Relaxed structures from a DFT study of BCl3 adsorbed on 4H-SiC(0001), with one H on each top Si atom

They can include metastable forms and reference structures, such as a clean host or a free molecule. Learned potentials proposed many of the starting structures, and made any amorphous part.

A slab (BC48Cl3H24Si48), relaxed in r2SCAN+rVV10 with the first 36 atoms held:
124
Lattice="10.6518 0 0 -5.3259 9.2248 0 0 0 32" pbc="T T F"
H 0 0 5
H 5.326 0 5
H 2.663 1.537 5
H 7.989 1.537 5
H 0 3.075 5
H 5.326 3.075 5
H -2.663 4.612 5
H 2.663 4.612 5
H 0 6.15 5
H 5.326 6.15 5
H -2.663 7.687 5
H 2.663 7.687 5
C 0 0 6.098
C 5.326 0 6.098
C 2.663 1.537 6.098
C 7.989 1.537 6.098
C 0 3.075 6.098
C 5.326 3.075 6.098
C -2.663 4.612 6.098
C 2.663 4.612 6.098
C 0 6.15 6.098
C 5.326 6.15 6.098
C -2.663 7.687 6.098
C 2.663 7.687 6.098
Si 3.551 0 6.729
Si 8.877 0 6.729
Si 0.888 1.537 6.729
Si 6.213 1.537 6.729
Si -1.775 3.075 6.729
Si 3.551 3.075 6.729
Si 0.888 4.612 6.729
Si 6.213 4.612 6.729
Si -1.775 6.15 6.729
Si 3.551 6.15 6.729
Si -4.438 7.687 6.729
Si 0.888 7.687 6.729
C 3.551 0 8.617
C 8.877 0 8.617
C 0.888 1.537 8.617
C 6.214 1.537 8.617
C -1.775 3.075 8.617
C 3.551 3.075 8.617
C 0.888 4.612 8.617
C 6.214 4.612 8.617
C -1.775 6.15 8.617
C 3.551 6.15 8.617
C -4.438 7.687 8.617
C 0.888 7.687 8.617
Si 0 0 9.246
Si 5.326 0 9.246
Si 2.663 1.537 9.246
Si 7.989 1.537 9.246
Si 0 3.075 9.246
Si 5.326 3.075 9.246
Si -2.663 4.612 9.246
Si 2.663 4.612 9.246
Si 0 6.15 9.246
Si 5.326 6.15 9.246
Si -2.663 7.687 9.246
Si 2.663 7.687 9.246
C 0 0 11.129
C 5.326 0 11.129
C 2.663 1.537 11.129
C 7.989 1.537 11.129
C 0 3.075 11.129
C 5.326 3.075 11.129
C -2.663 4.612 11.129
C 2.663 4.612 11.129
C 0 6.15 11.129
C 5.326 6.15 11.129
C -2.663 7.687 11.129
C 2.663 7.687 11.129
Si 1.776 -0.001 11.764
Si 7.102 0 11.764
Si -0.887 1.537 11.764
Si 4.439 1.537 11.764
Si 1.776 3.074 11.763
Si 7.101 3.075 11.764
Si -0.887 4.612 11.763
Si 4.439 4.612 11.764
Si -3.55 6.15 11.764
Si 1.776 6.15 11.763
Si -0.887 7.687 11.764
Si 4.439 7.687 11.764
C 1.776 -0.001 13.656
C 7.102 0 13.656
C -0.887 1.537 13.656
C 4.439 1.537 13.656
C 1.776 3.074 13.655
C 7.101 3.074 13.656
C -0.887 4.612 13.655
C 4.439 4.612 13.655
C -3.551 6.149 13.656
C 1.776 6.15 13.655
C -0.887 7.687 13.656
C 4.439 7.687 13.656
Si 0.001 0 14.273
Si 5.326 -0.001 14.273
Si 2.664 1.537 14.273
Si 7.989 1.537 14.273
Si 0 3.074 14.27
Si 5.326 3.075 14.273
Si -2.663 4.612 14.273
Si 2.663 4.612 14.27
Si 0 6.149 14.271
Si 5.326 6.149 14.273
Si -2.662 7.687 14.273
Si 2.664 7.687 14.273
H 0.001 0.002 15.764
H 2.664 1.536 15.762
H 7.991 1.538 15.764
H 0 3.073 15.76
H 5.325 3.075 15.764
H 2.665 4.61 15.76
H 7.988 4.612 15.763
H 5.324 6.149 15.764
H 0 6.151 15.761
H -2.661 7.686 15.764
H 2.664 7.688 15.763
H 0.001 9.223 15.764
Cl 1.762 3.062 18.482
Cl -0.822 4.613 18.483
B 0.918 4.583 18.48
Cl 1.812 6.076 18.474

A slab (BC48Cl3H24Si48), relaxed in r2SCAN+rVV10 with the first 36 atoms held:
124
Lattice="10.6518 0 0 -5.3259 9.2248 0 0 0 32" pbc="T T F"
H 0 0 5
H 5.326 0 5
H 2.663 1.537 5
H 7.989 1.537 5
H 0 3.075 5
H 5.326 3.075 5
H -2.663 4.612 5
H 2.663 4.612 5
H 0 6.15 5
H 5.326 6.15 5
H -2.663 7.687 5
H 2.663 7.687 5
C 0 0 6.098
C 5.326 0 6.098
C 2.663 1.537 6.098
C 7.989 1.537 6.098
C 0 3.075 6.098
C 5.326 3.075 6.098
C -2.663 4.612 6.098
C 2.663 4.612 6.098
C 0 6.15 6.098
C 5.326 6.15 6.098
C -2.663 7.687 6.098
C 2.663 7.687 6.098
Si 3.551 0 6.729
Si 8.877 0 6.729
Si 0.888 1.537 6.729
Si 6.213 1.537 6.729
Si -1.775 3.075 6.729
Si 3.551 3.075 6.729
Si 0.888 4.612 6.729
Si 6.213 4.612 6.729
Si -1.775 6.15 6.729
Si 3.551 6.15 6.729
Si -4.438 7.687 6.729
Si 0.888 7.687 6.729
C 3.551 0 8.617
C 8.877 0 8.617
C 0.888 1.537 8.617
C 6.214 1.537 8.617
C -1.775 3.075 8.617
C 3.551 3.075 8.617
C 0.888 4.612 8.617
C 6.214 4.612 8.617
C -1.775 6.149 8.617
C 3.551 6.149 8.617
C -4.438 7.687 8.617
C 0.888 7.687 8.617
Si 0 0 9.246
Si 5.326 0 9.246
Si 2.663 1.537 9.246
Si 7.989 1.537 9.246
Si 0 3.074 9.246
Si 5.326 3.075 9.246
Si -2.663 4.612 9.246
Si 2.663 4.612 9.246
Si 0 6.149 9.246
Si 5.326 6.149 9.246
Si -2.663 7.687 9.246
Si 2.663 7.687 9.246
C 0 -0.001 11.129
C 5.326 0 11.129
C 2.663 1.537 11.129
C 7.989 1.537 11.129
C 0 3.074 11.129
C 5.326 3.075 11.13
C -2.663 4.612 11.129
C 2.663 4.612 11.129
C 0 6.149 11.129
C 5.326 6.149 11.129
C -2.663 7.687 11.129
C 2.663 7.687 11.129
Si 1.775 0 11.764
Si 7.102 -0.001 11.763
Si -0.887 1.537 11.765
Si 4.439 1.537 11.764
Si 1.775 3.075 11.764
Si 7.101 3.074 11.764
Si -0.888 4.612 11.764
Si 4.439 4.612 11.765
Si -3.55 6.149 11.764
Si 1.776 6.149 11.764
Si -0.887 7.687 11.763
Si 4.439 7.687 11.764
C 1.776 0 13.656
C 7.102 -0.001 13.655
C -0.887 1.537 13.657
C 4.438 1.537 13.656
C 1.775 3.075 13.657
C 7.101 3.074 13.656
C -0.888 4.612 13.655
C 4.439 4.612 13.657
C -3.55 6.149 13.656
C 1.776 6.149 13.655
C -0.887 7.687 13.655
C 4.439 7.687 13.656
Si 0.001 -0.001 14.274
Si 5.327 -0.001 14.271
Si 2.663 1.537 14.273
Si 7.989 1.536 14.274
Si 0 3.075 14.274
Si 5.326 3.074 14.274
Si -2.663 4.611 14.273
Si 2.663 4.612 14.274
Si 0 6.149 14.27
Si 5.327 6.149 14.274
Si -2.663 7.687 14.271
Si 2.664 7.687 14.273
H 5.328 0 15.761
H 2.663 1.538 15.763
H 7.987 1.535 15.764
H -0.001 3.077 15.765
H 5.326 3.072 15.765
H 2.661 4.614 15.765
H 7.989 4.61 15.763
H 0.001 6.147 15.76
H 5.329 6.15 15.765
H -2.664 7.687 15.761
H 2.665 7.687 15.762
H -5.324 9.223 15.765
Cl -1.753 6.169 18.485
Cl 0.875 7.644 18.483
B -0.864 7.665 18.487
Cl -1.717 9.182 18.492

A slab (BC48Cl3H24Si48), relaxed in r2SCAN+rVV10 with the first 36 atoms held:
124
Lattice="10.6518 0 0 -5.3259 9.2248 0 0 0 32" pbc="T T F"
H 0 0 5
H 5.326 0 5
H 2.663 1.537 5
H 7.989 1.537 5
H 0 3.075 5
H 5.326 3.075 5
H -2.663 4.612 5
H 2.663 4.612 5
H 0 6.15 5
H 5.326 6.15 5
H -2.663 7.687 5
H 2.663 7.687 5
C 0 0 6.098
C 5.326 0 6.098
C 2.663 1.537 6.098
C 7.989 1.537 6.098
C 0 3.075 6.098
C 5.326 3.075 6.098
C -2.663 4.612 6.098
C 2.663 4.612 6.098
C 0 6.15 6.098
C 5.326 6.15 6.098
C -2.663 7.687 6.098
C 2.663 7.687 6.098
Si 3.551 0 6.729
Si 8.877 0 6.729
Si 0.888 1.537 6.729
Si 6.213 1.537 6.729
Si -1.775 3.075 6.729
Si 3.551 3.075 6.729
Si 0.888 4.612 6.729
Si 6.213 4.612 6.729
Si -1.775 6.15 6.729
Si 3.551 6.15 6.729
Si -4.438 7.687 6.729
Si 0.888 7.687 6.729
C 3.551 0 8.617
C 8.877 0 8.617
C 0.888 1.537 8.617
C 6.214 1.537 8.617
C -1.775 3.075 8.617
C 3.551 3.075 8.617
C 0.888 4.612 8.617
C 6.214 4.612 8.617
C -1.775 6.15 8.617
C 3.551 6.15 8.617
C -4.438 7.687 8.617
C 0.888 7.687 8.617
Si 0 0 9.246
Si 5.326 0 9.246
Si 2.663 1.537 9.246
Si 7.989 1.537 9.246
Si 0 3.075 9.246
Si 5.326 3.075 9.246
Si -2.663 4.612 9.246
Si 2.663 4.612 9.246
Si 0 6.149 9.246
Si 5.326 6.149 9.246
Si -2.663 7.687 9.246
Si 2.663 7.687 9.246
C 0 0 11.13
C 5.326 0 11.129
C 2.663 1.537 11.129
C 7.989 1.537 11.129
C 0 3.075 11.129
C 5.326 3.075 11.129
C -2.663 4.612 11.129
C 2.663 4.612 11.13
C 0.001 6.149 11.129
C 5.326 6.15 11.129
C -2.663 7.687 11.13
C 2.663 7.687 11.13
Si 1.776 0 11.764
Si 7.102 0 11.764
Si -0.887 1.537 11.764
Si 4.439 1.537 11.764
Si 1.776 3.075 11.764
Si 7.102 3.075 11.764
Si -0.887 4.612 11.764
Si 4.439 4.612 11.764
Si -3.55 6.149 11.763
Si 1.776 6.149 11.764
Si -0.887 7.687 11.763
Si 4.439 7.687 11.764
C 1.776 0 13.656
C 7.102 0 13.656
C -0.887 1.537 13.657
C 4.439 1.538 13.656
C 1.776 3.075 13.657
C 7.102 3.075 13.656
C -0.887 4.612 13.655
C 4.439 4.612 13.657
C -3.55 6.149 13.656
C 1.776 6.149 13.656
C -0.886 7.687 13.655
C 4.438 7.687 13.656
Si 0 -0.001 14.274
Si 5.326 0 14.273
Si 2.664 1.538 14.274
Si 7.989 1.537 14.274
Si 0 3.075 14.273
Si 5.327 3.075 14.274
Si -2.662 4.612 14.273
Si 2.663 4.612 14.274
Si 0 6.149 14.273
Si 5.326 6.15 14.274
Si -2.662 7.687 14.266
Si 2.663 7.687 14.274
H 5.325 0.001 15.763
H 2.666 1.537 15.764
H 7.989 1.537 15.764
H 0 3.075 15.764
H 5.327 3.075 15.764
H -2.66 4.612 15.763
H 2.663 4.612 15.764
H -0.002 6.147 15.763
H 5.327 6.151 15.764
H -2.661 7.686 15.757
H 2.662 7.687 15.764
H -5.325 9.223 15.764
Cl -3.419 6.135 18.534
B -2.567 7.653 18.524
Cl -0.827 7.675 18.522
Cl -3.457 9.149 18.536

A slab (BC48Cl3H24Si48), relaxed in r2SCAN+rVV10 with the first 36 atoms held:
124
Lattice="10.6518 0 0 -5.3259 9.2248 0 0 0 32" pbc="T T F"
H 0 0 5
H 5.326 0 5
H 2.663 1.537 5
H 7.989 1.537 5
H 0 3.075 5
H 5.326 3.075 5
H -2.663 4.612 5
H 2.663 4.612 5
H 0 6.15 5
H 5.326 6.15 5
H -2.663 7.687 5
H 2.663 7.687 5
C 0 0 6.098
C 5.326 0 6.098
C 2.663 1.537 6.098
C 7.989 1.537 6.098
C 0 3.075 6.098
C 5.326 3.075 6.098
C -2.663 4.612 6.098
C 2.663 4.612 6.098
C 0 6.15 6.098
C 5.326 6.15 6.098
C -2.663 7.687 6.098
C 2.663 7.687 6.098
Si 3.551 0 6.729
Si 8.877 0 6.729
Si 0.888 1.537 6.729
Si 6.213 1.537 6.729
Si -1.775 3.075 6.729
Si 3.551 3.075 6.729
Si 0.888 4.612 6.729
Si 6.213 4.612 6.729
Si -1.775 6.15 6.729
Si 3.551 6.15 6.729
Si -4.438 7.687 6.729
Si 0.888 7.687 6.729
C 3.551 0 8.617
C 8.877 0 8.617
C 0.888 1.537 8.617
C 6.214 1.537 8.617
C -1.775 3.075 8.617
C 3.551 3.075 8.617
C 0.888 4.612 8.617
C 6.214 4.612 8.617
C -1.775 6.15 8.617
C 3.551 6.15 8.617
C -4.438 7.687 8.617
C 0.888 7.687 8.617
Si 0 0 9.246
Si 5.326 0 9.246
Si 2.663 1.537 9.246
Si 7.989 1.537 9.246
Si 0 3.075 9.246
Si 5.326 3.075 9.246
Si -2.663 4.612 9.246
Si 2.663 4.612 9.246
Si 0 6.15 9.246
Si 5.326 6.15 9.246
Si -2.663 7.687 9.246
Si 2.663 7.687 9.246
C 0 0 11.13
C 5.326 0 11.129
C 2.663 1.538 11.13
C 7.989 1.537 11.129
C 0 3.075 11.13
C 5.326 3.075 11.129
C -2.663 4.612 11.129
C 2.663 4.612 11.129
C 0 6.15 11.129
C 5.326 6.15 11.129
C -2.663 7.688 11.129
C 2.663 7.687 11.129
Si 1.776 0 11.765
Si 7.101 0 11.764
Si -0.887 1.537 11.764
Si 4.438 1.537 11.765
Si 1.775 3.075 11.765
Si 7.101 3.074 11.763
Si -0.887 4.612 11.763
Si 4.438 4.612 11.764
Si 1.776 6.15 11.764
Si -3.551 6.15 11.763
Si -0.887 7.688 11.764
Si 4.438 7.687 11.764
C 1.776 0 13.657
C 7.101 0 13.656
C -0.887 1.537 13.656
C 4.438 1.538 13.657
C 1.775 3.075 13.657
C 7.101 3.074 13.655
C -0.887 4.613 13.655
C 4.438 4.612 13.655
C 1.776 6.15 13.656
C -3.551 6.15 13.655
C -0.887 7.688 13.655
C 4.438 7.688 13.656
Si 0 0 14.274
Si 5.326 0 14.274
Si 2.663 1.538 14.274
Si 7.99 1.537 14.273
Si 0 3.075 14.275
Si 5.326 3.075 14.274
Si -2.663 4.613 14.264
Si 2.663 4.613 14.274
Si 5.325 6.149 14.272
Si 0 6.151 14.272
Si -2.662 7.687 14.274
Si 2.663 7.687 14.273
H 5.326 0 15.764
H 2.663 1.537 15.764
H 7.991 1.537 15.763
H -0.004 3.076 15.765
H 5.327 3.078 15.764
H 2.663 4.614 15.764
H 7.987 4.612 15.755
H 5.324 6.148 15.762
H 0 6.153 15.762
H -2.66 7.684 15.764
H 2.663 7.687 15.764
H -5.326 9.223 15.764
Cl 7.226 3.107 18.509
B 7.908 4.708 18.475
Cl -1.016 4.919 18.48
Cl 6.86 6.098 18.458
